Relaxed structures from a DFT study of F at the Σ3 (111)[1-10] symmetric tilt grain boundary in fcc Cu

They can include metastable forms and reference structures, such as a clean host or a free molecule. Learned potentials proposed many of the starting structures, and made any amorphous part.

A periodic cell (143 Cu and 1 F atoms), relaxed in r2SCAN with the first 12 atoms held:
144
Lattice="7.5851 -4.3793 0 7.5851 4.3793 0 0 0 24.7719" pbc="T T T"
Cu 5.057 -2.19 0
Cu 7.585 -2.19 0
Cu 10.113 -2.19 0
Cu 1.264 0 0
Cu 3.793 0 0
Cu 6.321 0 0
Cu 8.849 0 0
Cu 11.378 0 0
Cu 13.906 0 0
Cu 5.057 2.19 0
Cu 7.585 2.19 0
Cu 10.113 2.19 0
Cu 6.315 -2.916 2.066
Cu 8.844 -2.916 2.068
Cu 2.523 -0.727 2.067
Cu 5.051 -0.727 2.067
Cu 7.58 -0.726 2.068
Cu 10.108 -0.727 2.067
Cu 12.636 -0.727 2.068
Cu 3.787 1.463 2.066
Cu 6.316 1.463 2.067
Cu 8.844 1.463 2.066
Cu 11.372 1.463 2.067
Cu 7.58 3.653 2.068
Cu 7.575 -3.643 4.13
Cu 3.783 -1.454 4.128
Cu 6.312 -1.454 4.128
Cu 8.84 -1.453 4.13
Cu 11.368 -1.455 4.128
Cu 2.519 0.736 4.129
Cu 5.047 0.736 4.128
Cu 7.576 0.737 4.128
Cu 10.103 0.735 4.128
Cu 12.633 0.736 4.128
Cu 6.311 2.925 4.13
Cu 8.84 2.925 4.129
Cu 5.044 -2.182 6.19
Cu 7.572 -2.181 6.193
Cu 10.099 -2.181 6.194
Cu 1.251 0.008 6.194
Cu 3.779 0.007 6.191
Cu 6.308 0.009 6.187
Cu 8.835 0.01 6.192
Cu 11.364 0.008 6.187
Cu 13.893 0.008 6.193
Cu 5.042 2.198 6.192
Cu 7.571 2.199 6.194
Cu 10.101 2.199 6.191
Cu 6.298 -2.906 8.249
Cu 3.777 1.471 8.249
Cu 8.832 1.468 8.249
Cu 8.827 -2.907 8.258
Cu 2.514 -0.721 8.258
Cu 5.044 -0.721 8.251
Cu 7.567 -0.714 8.255
Cu 10.093 -0.718 8.255
Cu 12.62 -0.721 8.255
Cu 6.301 1.472 8.255
Cu 11.364 1.467 8.251
Cu 7.563 3.663 8.258
Cu 7.545 -3.626 10.311
Cu 3.784 -1.454 10.309
Cu 8.824 -1.45 10.325
Cu 6.306 -1.448 10.318
Cu 11.352 -1.448 10.319
Cu 5.034 0.738 10.315
Cu 7.562 0.747 10.319
Cu 10.095 0.746 10.315
Cu 12.624 0.737 10.318
Cu 2.521 0.763 10.285
Cu 6.301 2.937 10.325
Cu 8.817 2.91 10.285
F 1.556 -0.169 12.171
Cu 5.031 -2.175 12.387
Cu 7.551 -2.172 12.389
Cu 10.096 -2.146 12.394
Cu 3.812 0.028 12.4
Cu 6.289 0.015 12.389
Cu 8.813 0.009 12.388
Cu 11.349 0.02 12.39
Cu 13.874 0.021 12.389
Cu 5.031 2.217 12.388
Cu 7.538 2.183 12.394
Cu 10.099 2.159 12.4
Cu 7.566 -3.638 14.449
Cu 6.305 -1.452 14.458
Cu 8.825 -1.457 14.45
Cu 11.354 -1.452 14.458
Cu 3.771 -1.448 14.46
Cu 2.511 0.749 14.475
Cu 5.035 0.74 14.464
Cu 7.567 0.746 14.458
Cu 10.093 0.743 14.464
Cu 12.627 0.74 14.458
Cu 6.306 2.939 14.45
Cu 8.824 2.925 14.475
Cu 6.303 -2.909 16.522
Cu 8.83 -2.909 16.513
Cu 2.514 -0.722 16.515
Cu 5.045 -0.724 16.522
Cu 7.569 -0.717 16.518
Cu 10.095 -0.72 16.519
Cu 12.622 -0.722 16.518
Cu 3.78 1.47 16.528
Cu 6.302 1.471 16.519
Cu 8.834 1.466 16.528
Cu 11.367 1.467 16.522
Cu 7.566 3.661 16.513
Cu 5.045 -2.183 18.585
Cu 7.573 -2.183 18.578
Cu 10.1 -2.183 18.579
Cu 1.253 0.006 18.577
Cu 3.781 0.005 18.58
Cu 6.308 0.008 18.585
Cu 8.836 0.006 18.585
Cu 11.365 0.007 18.585
Cu 13.894 0.006 18.578
Cu 5.044 2.198 18.585
Cu 7.572 2.197 18.579
Cu 10.103 2.197 18.58
Cu 7.576 -3.644 20.641
Cu 3.783 -1.455 20.645
Cu 6.312 -1.455 20.644
Cu 8.84 -1.455 20.643
Cu 11.367 -1.456 20.645
Cu 2.519 0.735 20.643
Cu 5.047 0.736 20.645
Cu 7.576 0.737 20.645
Cu 10.103 0.735 20.645
Cu 12.633 0.735 20.644
Cu 6.312 2.925 20.643
Cu 8.84 2.925 20.643
Cu 6.315 -2.916 22.705
Cu 8.843 -2.917 22.704
Cu 2.523 -0.727 22.706
Cu 5.052 -0.727 22.706
Cu 7.58 -0.726 22.704
Cu 10.107 -0.727 22.706
Cu 12.636 -0.727 22.704
Cu 3.787 1.463 22.707
Cu 6.315 1.464 22.706
Cu 8.843 1.463 22.707
Cu 11.372 1.462 22.706
Cu 7.58 3.653 22.704

A periodic cell (143 Cu and 1 F atoms), relaxed in r2SCAN with the first 12 atoms held:
144
Lattice="7.5851 -4.3793 0 7.5851 4.3793 0 0 0 24.7719" pbc="T T T"
Cu 5.057 -2.19 0
Cu 7.585 -2.19 0
Cu 10.113 -2.19 0
Cu 1.264 0 0
Cu 3.793 0 0
Cu 6.321 0 0
Cu 8.849 0 0
Cu 11.378 0 0
Cu 13.906 0 0
Cu 5.057 2.19 0
Cu 7.585 2.19 0
Cu 10.113 2.19 0
Cu 6.317 -2.917 2.066
Cu 8.845 -2.917 2.068
Cu 2.524 -0.727 2.069
Cu 5.052 -0.727 2.068
Cu 7.581 -0.728 2.066
Cu 10.109 -0.728 2.067
Cu 12.636 -0.728 2.067
Cu 3.789 1.462 2.069
Cu 6.316 1.462 2.067
Cu 8.845 1.463 2.067
Cu 11.373 1.463 2.066
Cu 7.58 3.652 2.067
Cu 7.575 -3.646 4.129
Cu 3.784 -1.454 4.131
Cu 6.312 -1.455 4.125
Cu 8.841 -1.456 4.13
Cu 11.368 -1.455 4.133
Cu 2.52 0.734 4.133
Cu 5.048 0.733 4.132
Cu 7.576 0.733 4.124
Cu 10.105 0.734 4.125
Cu 12.633 0.736 4.124
Cu 6.312 2.924 4.126
Cu 8.839 2.925 4.13
Cu 5.045 -2.18 6.192
Cu 7.565 -2.18 6.183
Cu 10.102 -2.18 6.196
Cu 1.246 0.006 6.195
Cu 3.779 0.01 6.197
Cu 6.309 0.005 6.193
Cu 8.836 0.009 6.191
Cu 11.363 0.012 6.193
Cu 13.886 0.005 6.189
Cu 5.045 2.199 6.188
Cu 7.566 2.194 6.189
Cu 10.098 2.193 6.183
Cu 6.305 -2.91 8.248
Cu 8.827 -2.9 8.23
Cu 2.516 -0.728 8.235
Cu 8.831 1.472 8.249
Cu 5.034 -0.714 8.261
Cu 7.57 -0.724 8.254
Cu 10.098 -0.726 8.261
Cu 12.618 -0.723 8.256
Cu 3.775 1.47 8.258
Cu 6.297 1.465 8.256
Cu 11.359 1.475 8.254
Cu 7.564 3.658 8.251
Cu 7.515 -3.625 10.308
Cu 3.79 -1.461 10.318
Cu 6.303 -1.436 10.32
Cu 8.825 -1.422 10.315
Cu 11.363 -1.445 10.319
Cu 5.037 0.743 10.32
Cu 7.568 0.744 10.318
Cu 10.106 0.739 10.32
Cu 12.628 0.743 10.318
Cu 6.3 2.928 10.319
Cu 8.821 2.887 10.31
F 2.161 0.603 10.488
Cu 5.029 -2.175 12.389
Cu 7.557 -2.166 12.395
Cu 10.1 -2.155 12.409
Cu 1.232 0.005 12.441
Cu 3.793 0.009 12.407
Cu 6.294 0.021 12.388
Cu 8.824 0.01 12.388
Cu 11.359 0.009 12.387
Cu 13.886 0.019 12.39
Cu 5.032 2.202 12.383
Cu 7.568 2.204 12.388
Cu 10.097 2.199 12.392
Cu 7.567 -3.633 14.46
Cu 8.83 -1.45 14.459
Cu 3.773 -1.449 14.458
Cu 6.3 -1.446 14.463
Cu 11.368 -1.449 14.461
Cu 2.517 0.744 14.453
Cu 5.043 0.747 14.46
Cu 7.568 0.739 14.455
Cu 10.097 0.737 14.46
Cu 12.624 0.743 14.455
Cu 6.306 2.933 14.456
Cu 8.836 2.927 14.46
Cu 6.311 -2.911 16.519
Cu 8.84 -2.912 16.521
Cu 2.517 -0.72 16.521
Cu 5.043 -0.72 16.519
Cu 7.574 -0.723 16.52
Cu 10.102 -0.723 16.519
Cu 12.631 -0.72 16.519
Cu 3.78 1.468 16.521
Cu 6.31 1.468 16.519
Cu 8.836 1.469 16.518
Cu 11.366 1.47 16.519
Cu 7.574 3.658 16.519
Cu 5.048 -2.182 18.58
Cu 7.575 -2.182 18.582
Cu 10.104 -2.182 18.584
Cu 1.254 0.007 18.584
Cu 3.783 0.007 18.584
Cu 6.311 0.007 18.581
Cu 8.84 0.009 18.58
Cu 11.366 0.008 18.58
Cu 13.896 0.007 18.582
Cu 5.047 2.197 18.581
Cu 7.574 2.198 18.581
Cu 10.103 2.197 18.582
Cu 7.577 -3.643 20.644
Cu 3.785 -1.455 20.645
Cu 6.312 -1.453 20.645
Cu 8.841 -1.453 20.643
Cu 11.37 -1.453 20.644
Cu 2.52 0.736 20.646
Cu 5.049 0.737 20.645
Cu 7.577 0.737 20.642
Cu 10.105 0.735 20.645
Cu 12.633 0.735 20.642
Cu 6.312 2.926 20.645
Cu 8.841 2.925 20.645
Cu 6.315 -2.917 22.705
Cu 8.844 -2.915 22.705
Cu 2.524 -0.727 22.706
Cu 5.052 -0.726 22.706
Cu 7.58 -0.726 22.705
Cu 10.109 -0.727 22.705
Cu 12.637 -0.726 22.705
Cu 3.788 1.463 22.706
Cu 6.317 1.464 22.706
Cu 8.844 1.463 22.705
Cu 11.373 1.462 22.706
Cu 7.58 3.653 22.705

A periodic cell (144 Cu and 1 F atoms), relaxed in r2SCAN with the first 12 atoms held:
145
Lattice="7.5851 -4.3793 0 7.5851 4.3793 0 0 0 24.7719" pbc="T T T"
Cu 5.057 -2.19 0
Cu 7.585 -2.19 0
Cu 10.113 -2.19 0
Cu 1.264 0 0
Cu 3.793 0 0
Cu 6.321 0 0
Cu 8.849 0 0
Cu 11.378 0 0
Cu 13.906 0 0
Cu 5.057 2.19 0
Cu 7.585 2.19 0
Cu 10.113 2.19 0
Cu 6.316 -2.916 2.057
Cu 8.845 -2.917 2.055
Cu 2.524 -0.727 2.057
Cu 5.051 -0.727 2.057
Cu 7.58 -0.727 2.058
Cu 10.11 -0.726 2.057
Cu 12.637 -0.727 2.057
Cu 3.788 1.462 2.057
Cu 6.316 1.462 2.058
Cu 8.844 1.462 2.057
Cu 11.373 1.463 2.058
Cu 7.581 3.651 2.058
Cu 7.577 -3.644 4.106
Cu 3.782 -1.455 4.111
Cu 6.308 -1.452 4.108
Cu 8.841 -1.454 4.105
Cu 11.373 -1.453 4.108
Cu 2.519 0.735 4.106
Cu 5.046 0.736 4.111
Cu 7.575 0.734 4.111
Cu 10.105 0.733 4.11
Cu 12.634 0.737 4.111
Cu 6.314 2.925 4.111
Cu 8.84 2.921 4.108
Cu 5.037 -2.175 6.165
Cu 7.57 -2.18 6.152
Cu 10.102 -2.18 6.152
Cu 1.25 0.005 6.153
Cu 3.776 0.009 6.163
Cu 6.297 0.01 6.164
Cu 8.836 0.005 6.163
Cu 11.374 0.01 6.166
Cu 13.896 0.009 6.163
Cu 5.05 2.204 6.165
Cu 7.574 2.188 6.167
Cu 10.098 2.188 6.165
Cu 6.28 -2.888 8.198
Cu 8.83 -2.91 8.2
Cu 2.501 -0.751 8.198
Cu 5.023 -0.712 8.238
Cu 7.536 -0.712 8.196
Cu 10.125 -0.713 8.199
Cu 12.639 -0.712 8.239
Cu 3.795 1.491 8.198
Cu 6.302 1.469 8.234
Cu 8.832 1.452 8.239
Cu 11.36 1.468 8.234
Cu 7.575 3.629 8.2
Cu 7.428 -3.716 10.144
Cu 8.825 -1.293 10.141
Cu 2.644 0.661 10.143
Cu 3.777 -1.469 10.311
Cu 6.294 -1.447 10.311
Cu 11.361 -1.446 10.314
Cu 5.056 0.745 10.311
Cu 12.601 0.745 10.313
Cu 7.55 0.754 10.312
Cu 10.107 0.754 10.314
Cu 6.294 2.91 10.313
Cu 8.828 2.924 10.315
F 8.829 -2.907 11.472
Cu 4.986 -2.161 12.397
Cu 3.761 0.017 12.392
Cu 6.26 0.044 12.396
Cu 8.825 0.001 12.39
Cu 11.39 0.044 12.397
Cu 13.89 0.017 12.39
Cu 5.079 2.217 12.397
Cu 7.553 2.154 12.395
Cu 10.099 2.154 12.397
Cu 7.362 -2.064 12.582
Cu 10.289 -2.064 12.591
Cu 1.241 -0.216 12.588
Cu 7.564 -3.64 14.521
Cu 3.748 -1.445 14.474
Cu 8.829 -1.449 14.521
Cu 2.512 0.737 14.522
Cu 7.559 0.712 14.473
Cu 10.102 0.712 14.474
Cu 5.019 0.757 14.474
Cu 12.642 0.757 14.475
Cu 6.33 2.936 14.473
Cu 6.248 -1.421 14.552
Cu 11.414 -1.422 14.553
Cu 8.833 2.867 14.552
Cu 6.306 1.466 16.529
Cu 11.364 1.467 16.53
Cu 6.305 -2.908 16.568
Cu 8.836 -2.913 16.567
Cu 2.512 -0.728 16.568
Cu 5.022 -0.712 16.555
Cu 7.566 -0.724 16.567
Cu 10.105 -0.724 16.567
Cu 12.649 -0.712 16.556
Cu 8.835 1.442 16.555
Cu 3.781 1.47 16.567
Cu 7.574 3.651 16.566
Cu 5.04 -2.182 18.606
Cu 7.573 -2.183 18.617
Cu 10.103 -2.185 18.617
Cu 1.253 0.005 18.617
Cu 3.779 0.006 18.615
Cu 6.304 0.008 18.606
Cu 8.838 0.002 18.615
Cu 11.371 0.009 18.605
Cu 13.899 0.006 18.616
Cu 5.051 2.197 18.606
Cu 7.573 2.189 18.605
Cu 10.102 2.188 18.606
Cu 7.576 -3.645 20.667
Cu 3.781 -1.456 20.663
Cu 6.309 -1.454 20.661
Cu 8.84 -1.456 20.668
Cu 11.371 -1.454 20.661
Cu 2.519 0.734 20.668
Cu 5.047 0.736 20.663
Cu 7.574 0.732 20.662
Cu 10.105 0.732 20.663
Cu 12.633 0.736 20.663
Cu 6.314 2.923 20.662
Cu 8.84 2.921 20.661
Cu 6.315 -2.916 22.715
Cu 8.844 -2.917 22.717
Cu 2.523 -0.728 22.717
Cu 5.05 -0.727 22.714
Cu 7.578 -0.728 22.715
Cu 10.108 -0.727 22.716
Cu 12.637 -0.727 22.713
Cu 3.788 1.464 22.717
Cu 6.316 1.462 22.715
Cu 8.843 1.462 22.713
Cu 11.372 1.462 22.716
Cu 7.58 3.652 22.716

A periodic cell (144 Cu and 1 F atoms), relaxed in r2SCAN with the first 12 atoms held:
145
Lattice="7.5851 -4.3793 0 7.5851 4.3793 0 0 0 24.7719" pbc="T T T"
Cu 5.057 -2.19 0
Cu 7.585 -2.19 0
Cu 10.113 -2.19 0
Cu 1.264 0 0
Cu 3.793 0 0
Cu 6.321 0 0
Cu 8.849 0 0
Cu 11.378 0 0
Cu 13.906 0 0
Cu 5.057 2.19 0
Cu 7.585 2.19 0
Cu 10.113 2.19 0
Cu 6.314 -2.916 2.058
Cu 8.844 -2.917 2.054
Cu 2.523 -0.727 2.053
Cu 5.051 -0.725 2.056
Cu 7.578 -0.728 2.057
Cu 10.11 -0.728 2.056
Cu 12.637 -0.725 2.057
Cu 3.789 1.464 2.059
Cu 6.318 1.462 2.057
Cu 8.844 1.461 2.059
Cu 11.371 1.463 2.056
Cu 7.58 3.653 2.054
Cu 7.575 -3.644 4.103
Cu 3.779 -1.452 4.101
Cu 6.307 -1.451 4.11
Cu 8.841 -1.458 4.102
Cu 11.373 -1.451 4.112
Cu 2.519 0.735 4.103
Cu 5.053 0.737 4.111
Cu 7.575 0.73 4.112
Cu 10.105 0.73 4.111
Cu 12.627 0.738 4.11
Cu 6.316 2.927 4.102
Cu 8.84 2.925 4.103
Cu 7.565 -2.181 6.149
Cu 3.781 0.013 6.15
Cu 13.889 0.014 6.149
Cu 10.096 2.193 6.15
Cu 5.018 -2.167 6.156
Cu 10.107 -2.182 6.151
Cu 1.25 0.008 6.156
Cu 6.307 0.008 6.187
Cu 8.836 -0.019 6.16
Cu 11.364 0.008 6.187
Cu 5.067 2.211 6.159
Cu 7.575 2.192 6.151
Cu 6.239 -2.872 8.153
Cu 8.832 -2.905 8.197
Cu 7.558 -0.751 8.245
Cu 10.107 -0.751 8.245
Cu 2.513 -0.721 8.199
Cu 5.016 -0.696 8.244
Cu 12.647 -0.695 8.245
Cu 8.832 1.4 8.158
Cu 3.837 1.505 8.157
Cu 6.336 1.476 8.246
Cu 11.328 1.478 8.244
Cu 7.564 3.658 8.197
Cu 7.289 -3.479 10.148
Cu 2.782 0.898 10.159
Cu 8.83 2.617 10.16
Cu 8.83 -1.465 10.315
Cu 3.758 -1.44 10.315
Cu 6.243 -1.398 10.326
Cu 11.416 -1.398 10.328
Cu 7.55 0.666 10.328
Cu 10.108 0.666 10.326
Cu 5.109 0.766 10.326
Cu 12.548 0.766 10.326
Cu 6.315 2.938 10.315
F 1.238 0.016 10.914
Cu 5.014 -2.166 12.403
Cu 7.535 -2.166 12.419
Cu 10.116 -2.166 12.419
Cu 3.791 0.029 12.421
Cu 6.297 0.013 12.423
Cu 8.825 -0.009 12.402
Cu 11.354 0.014 12.423
Cu 13.859 0.03 12.419
Cu 5.052 2.214 12.402
Cu 7.565 2.174 12.419
Cu 10.087 2.175 12.421
Cu 1.244 0.01 12.83
Cu 8.83 -1.476 14.473
Cu 3.752 -1.437 14.474
Cu 6.277 -1.441 14.489
Cu 11.384 -1.442 14.488
Cu 7.572 0.714 14.488
Cu 10.091 0.714 14.489
Cu 5.059 0.757 14.489
Cu 12.603 0.757 14.489
Cu 6.324 2.942 14.473
Cu 7.506 -3.605 14.588
Cu 2.569 0.773 14.588
Cu 8.832 2.861 14.588
Cu 5.031 -0.714 16.544
Cu 7.569 -0.738 16.543
Cu 10.103 -0.737 16.542
Cu 12.64 -0.713 16.543
Cu 6.321 1.471 16.542
Cu 11.351 1.473 16.543
Cu 6.284 -2.899 16.581
Cu 8.836 -2.91 16.585
Cu 2.518 -0.725 16.586
Cu 8.836 1.439 16.579
Cu 3.803 1.48 16.579
Cu 7.57 3.654 16.585
Cu 5.034 -2.177 18.611
Cu 7.569 -2.184 18.62
Cu 10.106 -2.183 18.62
Cu 1.253 0.006 18.628
Cu 3.784 0.01 18.62
Cu 6.309 0.006 18.596
Cu 8.838 -0.007 18.61
Cu 11.366 0.006 18.596
Cu 13.892 0.009 18.62
Cu 5.056 2.202 18.61
Cu 7.575 2.191 18.62
Cu 10.1 2.191 18.62
Cu 7.574 -3.644 20.671
Cu 3.78 -1.453 20.668
Cu 6.308 -1.453 20.662
Cu 8.84 -1.457 20.668
Cu 11.37 -1.452 20.662
Cu 2.52 0.736 20.672
Cu 5.05 0.737 20.663
Cu 7.574 0.731 20.662
Cu 10.104 0.731 20.663
Cu 12.629 0.737 20.662
Cu 6.313 2.925 20.668
Cu 8.839 2.923 20.672
Cu 6.313 -2.916 22.715
Cu 8.843 -2.916 22.718
Cu 2.523 -0.727 22.719
Cu 5.051 -0.726 22.716
Cu 7.578 -0.727 22.715
Cu 10.108 -0.728 22.716
Cu 12.636 -0.726 22.715
Cu 3.788 1.464 22.715
Cu 6.316 1.463 22.716
Cu 8.843 1.461 22.715
Cu 11.371 1.462 22.716
Cu 7.579 3.653 22.719

A periodic cell (144 Cu and 1 F atoms), relaxed in r2SCAN with the first 12 atoms held:
145
Lattice="7.5851 -4.3793 0 7.5851 4.3793 0 0 0 24.7719" pbc="T T T"
Cu 5.057 -2.19 0
Cu 7.585 -2.19 0
Cu 10.113 -2.19 0
Cu 1.264 0 0
Cu 3.793 0 0
Cu 6.321 0 0
Cu 8.849 0 0
Cu 11.378 0 0
Cu 13.906 0 0
Cu 5.057 2.19 0
Cu 7.585 2.19 0
Cu 10.113 2.19 0
Cu 6.313 -2.915 2.06
Cu 8.842 -2.916 2.056
Cu 2.522 -0.727 2.056
Cu 5.05 -0.726 2.057
Cu 7.577 -0.726 2.06
Cu 10.108 -0.727 2.057
Cu 12.638 -0.725 2.06
Cu 3.787 1.464 2.055
Cu 6.316 1.464 2.06
Cu 8.843 1.461 2.06
Cu 11.372 1.462 2.06
Cu 7.58 3.653 2.057
Cu 7.573 -3.642 4.108
Cu 3.781 -1.455 4.108
Cu 6.305 -1.451 4.113
Cu 8.837 -1.454 4.108
Cu 11.37 -1.454 4.108
Cu 2.518 0.736 4.105
Cu 5.047 0.737 4.108
Cu 7.575 0.736 4.12
Cu 10.103 0.73 4.115
Cu 12.632 0.735 4.12
Cu 6.316 2.928 4.115
Cu 8.84 2.923 4.108
Cu 5.035 -2.179 6.173
Cu 7.56 -2.175 6.157
Cu 10.1 -2.18 6.156
Cu 1.249 0.007 6.156
Cu 3.78 0.007 6.156
Cu 6.301 0.013 6.173
Cu 8.834 0 6.174
Cu 11.365 0 6.174
Cu 13.899 0.013 6.174
Cu 5.053 2.203 6.159
Cu 7.579 2.2 6.174
Cu 10.1 2.186 6.159
Cu 6.29 -2.899 8.229
Cu 8.796 -2.889 8.18
Cu 2.509 -0.758 8.183
Cu 5.03 -0.715 8.239
Cu 7.552 -0.713 8.229
Cu 10.094 -0.727 8.24
Cu 12.636 -0.714 8.23
Cu 3.807 1.49 8.183
Cu 6.314 1.479 8.229
Cu 8.832 1.457 8.23
Cu 11.357 1.456 8.229
Cu 7.573 3.664 8.24
Cu 2.502 0.745 10.033
Cu 7.539 -3.632 10.293
Cu 3.778 -1.467 10.295
Cu 6.299 -1.447 10.307
Cu 8.811 -1.429 10.293
Cu 11.369 -1.429 10.295
Cu 5.056 0.746 10.295
Cu 7.562 0.743 10.281
Cu 10.091 0.745 10.309
Cu 12.619 0.743 10.281
Cu 6.296 2.931 10.309
Cu 8.818 2.911 10.295
F 2.502 0.745 12.036
Cu 5.113 -2.25 12.39
Cu 7.575 -2.184 12.403
Cu 6.402 -0.019 12.39
Cu 13.771 -0.018 12.39
Cu 8.797 0.125 12.39
Cu 11.376 0.126 12.39
Cu 7.475 2.127 12.39
Cu 5.013 2.195 12.405
Cu 10.087 2.224 12.405
Cu 10.087 -1.761 12.459
Cu 0.879 -0.192 12.459
Cu 4.124 -0.192 12.467
Cu 7.544 -3.619 14.507
Cu 3.766 -1.473 14.508
Cu 6.287 -1.44 14.481
Cu 8.803 -1.44 14.507
Cu 11.379 -1.441 14.505
Cu 2.508 0.741 14.545
Cu 7.563 0.742 14.503
Cu 10.092 0.727 14.481
Cu 12.62 0.742 14.503
Cu 5.055 0.759 14.508
Cu 6.312 2.939 14.481
Cu 8.833 2.909 14.505
Cu 10.096 -0.723 16.55
Cu 7.57 3.661 16.55
Cu 6.297 -2.902 16.554
Cu 8.825 -2.906 16.558
Cu 2.511 -0.728 16.558
Cu 5.038 -0.719 16.551
Cu 7.558 -0.718 16.554
Cu 12.634 -0.718 16.553
Cu 3.782 1.474 16.558
Cu 6.311 1.476 16.554
Cu 8.835 1.46 16.553
Cu 11.358 1.46 16.554
Cu 5.041 -2.182 18.608
Cu 7.57 -2.181 18.608
Cu 10.101 -2.183 18.608
Cu 1.252 0.007 18.608
Cu 3.779 0.008 18.607
Cu 6.306 0.009 18.608
Cu 8.835 0.005 18.607
Cu 11.365 0.005 18.607
Cu 13.895 0.01 18.607
Cu 5.045 2.198 18.608
Cu 7.574 2.198 18.607
Cu 10.1 2.195 18.608
Cu 7.575 -3.643 20.662
Cu 3.782 -1.453 20.663
Cu 6.309 -1.453 20.66
Cu 8.838 -1.454 20.662
Cu 11.367 -1.454 20.662
Cu 2.518 0.736 20.662
Cu 5.046 0.736 20.663
Cu 7.575 0.736 20.661
Cu 10.102 0.735 20.659
Cu 12.631 0.736 20.661
Cu 6.311 2.926 20.659
Cu 8.839 2.926 20.662
Cu 6.314 -2.915 22.713
Cu 8.843 -2.916 22.714
Cu 2.522 -0.726 22.715
Cu 5.051 -0.727 22.715
Cu 7.578 -0.726 22.714
Cu 10.107 -0.726 22.714
Cu 12.636 -0.726 22.713
Cu 3.786 1.463 22.715
Cu 6.315 1.464 22.714
Cu 8.843 1.463 22.713
Cu 11.37 1.463 22.714
Cu 7.578 3.653 22.714

A periodic cell (144 Cu and 1 F atoms), relaxed in r2SCAN with the first 12 atoms held:
145
Lattice="7.5851 -4.3793 0 7.5851 4.3793 0 0 0 24.7719" pbc="T T T"
Cu 5.057 -2.19 0
Cu 7.585 -2.19 0
Cu 10.113 -2.19 0
Cu 1.264 0 0
Cu 3.793 0 0
Cu 6.321 0 0
Cu 8.849 0 0
Cu 11.378 0 0
Cu 13.906 0 0
Cu 5.057 2.19 0
Cu 7.585 2.19 0
Cu 10.113 2.19 0
Cu 8.846 -2.918 2.049
Cu 6.313 -2.916 2.051
Cu 2.523 -0.732 2.052
Cu 5.044 -0.724 2.056
Cu 7.577 -0.728 2.051
Cu 10.114 -0.728 2.052
Cu 12.646 -0.724 2.059
Cu 3.791 1.464 2.052
Cu 6.316 1.461 2.067
Cu 8.846 1.451 2.059
Cu 11.373 1.461 2.067
Cu 7.582 3.646 2.052
Cu 7.573 -3.648 4.087
Cu 3.773 -1.453 4.12
Cu 8.841 -1.452 4.088
Cu 6.289 -1.443 4.087
Cu 11.39 -1.444 4.093
Cu 2.522 0.732 4.09
Cu 5.039 0.741 4.12
Cu 7.573 0.721 4.121
Cu 10.107 0.722 4.122
Cu 12.642 0.742 4.121
Cu 6.324 2.926 4.122
Cu 8.841 2.898 4.093
Cu 10.156 -2.15 6.089
Cu 7.508 -2.149 6.082
Cu 1.249 -0.06 6.09
Cu 5.023 -2.171 6.179
Cu 3.765 0.013 6.188
Cu 6.285 0.015 6.178
Cu 8.834 -0.008 6.19
Cu 11.381 0.015 6.179
Cu 13.903 0.013 6.189
Cu 5.059 2.207 6.179
Cu 7.572 2.175 6.179
Cu 10.097 2.175 6.18
Cu 8.823 -2.906 7.845
Cu 6.283 -2.914 8.245
Cu 2.525 -0.74 8.246
Cu 7.558 -0.705 8.244
Cu 10.106 -0.705 8.246
Cu 3.797 1.463 8.246
Cu 6.305 1.465 8.239
Cu 11.362 1.466 8.24
Cu 7.556 3.638 8.246
Cu 5.045 -0.727 8.259
Cu 12.62 -0.728 8.261
Cu 8.834 1.472 8.261
F 8.843 -2.924 9.762
Cu 3.835 -1.511 10.332
Cu 6.315 -1.462 10.344
Cu 11.355 -1.463 10.346
Cu 5.117 0.71 10.332
Cu 12.554 0.71 10.333
Cu 7.553 0.806 10.332
Cu 10.118 0.807 10.332
Cu 6.251 2.868 10.331
Cu 8.835 2.931 10.346
Cu 7.292 -3.808 10.491
Cu 8.834 -1.137 10.488
Cu 2.797 0.569 10.506
Cu 5.061 -2.213 12.424
Cu 6.337 -0.004 12.424
Cu 11.335 -0.004 12.423
Cu 5.025 2.165 12.422
Cu 7.56 2.217 12.421
Cu 10.112 2.218 12.423
Cu 7.569 -2.188 12.453
Cu 10.102 -2.188 12.456
Cu 1.251 -0.003 12.457
Cu 3.844 -0.037 12.508
Cu 13.832 -0.035 12.502
Cu 8.836 0.07 12.5
Cu 7.577 -3.655 14.502
Cu 3.792 -1.474 14.515
Cu 6.309 -1.46 14.499
Cu 8.843 -1.46 14.501
Cu 11.379 -1.459 14.498
Cu 2.526 0.725 14.502
Cu 5.064 0.726 14.515
Cu 7.574 0.735 14.513
Cu 10.114 0.735 14.512
Cu 12.625 0.727 14.514
Cu 6.31 2.905 14.512
Cu 8.843 2.908 14.498
Cu 6.32 -2.922 16.553
Cu 8.848 -2.924 16.553
Cu 2.526 -0.734 16.553
Cu 5.056 -0.735 16.564
Cu 7.582 -0.736 16.553
Cu 10.113 -0.735 16.554
Cu 12.64 -0.733 16.563
Cu 3.792 1.457 16.553
Cu 6.319 1.456 16.567
Cu 8.848 1.455 16.563
Cu 11.376 1.456 16.567
Cu 7.584 3.644 16.554
Cu 5.056 -2.193 18.613
Cu 7.583 -2.192 18.608
Cu 10.111 -2.193 18.609
Cu 1.262 -0.002 18.609
Cu 3.791 -0.002 18.61
Cu 6.321 -0.003 18.613
Cu 8.847 -0.003 18.609
Cu 11.373 -0.003 18.613
Cu 13.904 -0.001 18.609
Cu 5.053 2.187 18.613
Cu 7.582 2.19 18.613
Cu 10.111 2.189 18.613
Cu 7.583 -3.649 20.663
Cu 3.791 -1.461 20.665
Cu 6.319 -1.46 20.663
Cu 8.847 -1.46 20.663
Cu 11.375 -1.46 20.665
Cu 2.527 0.729 20.665
Cu 5.056 0.729 20.664
Cu 7.585 0.731 20.663
Cu 10.109 0.73 20.664
Cu 12.638 0.728 20.663
Cu 6.318 2.921 20.664
Cu 8.847 2.92 20.665
Cu 6.319 -2.919 22.714
Cu 8.848 -2.92 22.716
Cu 2.528 -0.73 22.716
Cu 5.055 -0.729 22.716
Cu 7.583 -0.73 22.714
Cu 10.112 -0.73 22.715
Cu 12.64 -0.729 22.717
Cu 3.792 1.46 22.716
Cu 6.32 1.461 22.714
Cu 8.848 1.46 22.717
Cu 11.376 1.459 22.715
Cu 7.584 3.65 22.715
